Relaxed structures: Immm LiC(101) on F-43m CdTe(110)

2 cells of LiC(101) on 1 of CdTe(110), with [010] along [1-10]; the film is strained by +1.7% and −4.1% in the plane and +0.6% along its normal. The learned potential PET-MAD placed the film on the substrate, for up to three pairs of terminations. DFT then relaxed up to 6 Å on each side of the interface, with the rest of the substrate held and the rest of the film rigid, and the same atoms of each slab alone.

The interface (28 C, 10 Cd, 28 Li and 10 Te atoms), relaxed in r2SCAN+rVV10:
76
Lattice="4.6152 0 0 0 6.5269 0 0 0 56" pbc="T T F"
Te 4.613 5.041 6.709
Cd 2.304 3.733 7.515
Cd 4.614 6.459 9.129
Te 2.305 1.579 9.257
Cd 2.308 3.264 11.52
Te 0 4.895 11.52
Cd 0 0 13.827
Te 2.308 1.632 13.827
Cd 2.308 3.264 16.135
Te 0 4.895 16.135
Cd 0 0 18.442
Te 2.308 1.632 18.442
Cd 2.308 3.264 20.75
Te 0 4.895 20.75
Cd 0 0 23.058
Te 2.308 1.632 23.058
Cd 2.264 3.316 25.298
Te 4.574 4.944 25.422
Cd 4.611 0.188 27.632
Te 2.288 1.783 27.614
Li 2.988 4.984 29.818
C 0.309 6.127 29.978
Li 0.979 2.105 30.08
C 1.202 6.401 30.816
C 3.85 3.05 30.857
C 2.617 3.177 30.979
Li 3.186 0.923 31.468
Li 0.871 4.194 31.571
Li 1.025 0.001 33.08
Li 3.227 3.271 33.117
C 3.906 1.02 33.72
C 2.671 1.132 33.845
C 0.315 4.344 33.806
C 1.558 4.413 33.838
Li 0.944 2.184 34.517
Li 3.267 5.454 34.541
Li 3.255 1.244 36.076
Li 0.948 4.507 36.076
C 0.343 2.26 36.798
C 1.581 2.408 36.799
C 2.65 5.524 36.798
C 3.888 5.671 36.799
Li 0.97 0.172 37.521
Li 3.278 3.435 37.521
Li 0.948 2.476 39.068
Li 3.255 5.739 39.068
C 0.343 0.229 39.79
C 1.581 0.377 39.79
C 2.65 3.493 39.79
C 3.888 3.64 39.79
Li 3.278 1.404 40.512
Li 0.97 4.668 40.512
Li 0.948 0.445 42.059
Li 3.255 3.708 42.059
C 2.65 1.462 42.782
C 3.888 1.609 42.782
C 0.343 4.725 42.782
C 1.581 4.872 42.782
Li 0.97 2.636 43.504
Li 3.278 5.9 43.504
Li 3.292 1.677 45.041
Li 0.984 4.94 45.041
C 0.365 2.768 45.766
C 1.609 2.779 45.751
C 2.672 6.031 45.766
C 3.916 6.043 45.751
Li 0.983 0.611 46.492
Li 3.291 3.875 46.492
Li 0.99 2.917 48.038
Li 3.298 6.18 48.038
C 0.373 0.764 48.754
C 1.617 0.772 48.766
C 2.68 4.028 48.754
C 3.925 4.035 48.766
Li 3.304 1.924 49.309
Li 0.996 5.188 49.309

The strained slab of Immm LiC(101) alone (28 C and 28 Li atoms), relaxed in r2SCAN+rVV10:
56
Lattice="4.6152 0 0 0 6.5269 0 0 0 33.6" pbc="T T F"
Li 0.915 1.993 7.284
Li 3.229 5.256 7.284
C 2.604 3.129 7.815
C 3.849 3.139 7.823
C 0.295 6.403 7.825
C 1.541 6.392 7.814
Li 3.223 0.969 8.552
Li 0.922 4.232 8.552
Li 0.917 0.02 10.099
Li 3.231 3.283 10.099
C 2.604 1.109 10.819
C 3.85 1.12 10.818
C 0.299 4.38 10.823
C 1.545 4.376 10.814
Li 0.922 2.204 11.541
Li 3.229 5.468 11.542
Li 3.244 1.263 13.083
Li 0.937 4.526 13.083
C 0.332 2.279 13.805
C 1.57 2.427 13.805
C 2.639 5.543 13.805
C 3.878 5.69 13.805
Li 0.959 0.191 14.527
Li 3.267 3.454 14.527
Li 0.937 2.495 16.074
Li 3.244 5.758 16.074
C 0.332 0.248 16.796
C 1.57 0.396 16.797
C 2.639 3.512 16.796
C 3.878 3.659 16.797
Li 3.267 1.423 17.518
Li 0.959 4.686 17.518
Li 0.937 0.464 19.066
Li 3.244 3.728 19.066
C 2.639 1.481 19.788
C 3.878 1.628 19.788
C 0.332 4.744 19.788
C 1.57 4.891 19.788
Li 0.959 2.655 20.51
Li 3.267 5.919 20.51
Li 3.281 1.696 22.047
Li 0.973 4.959 22.047
C 0.354 2.787 22.772
C 1.598 2.798 22.757
C 2.662 6.05 22.772
C 3.905 6.062 22.757
Li 0.972 0.63 23.498
Li 3.28 3.894 23.498
Li 0.979 2.936 25.044
Li 3.287 6.199 25.044
C 0.362 0.783 25.761
C 1.606 0.791 25.772
C 2.669 4.047 25.761
C 3.914 4.054 25.772
Li 3.293 1.943 26.315
Li 0.985 5.207 26.315
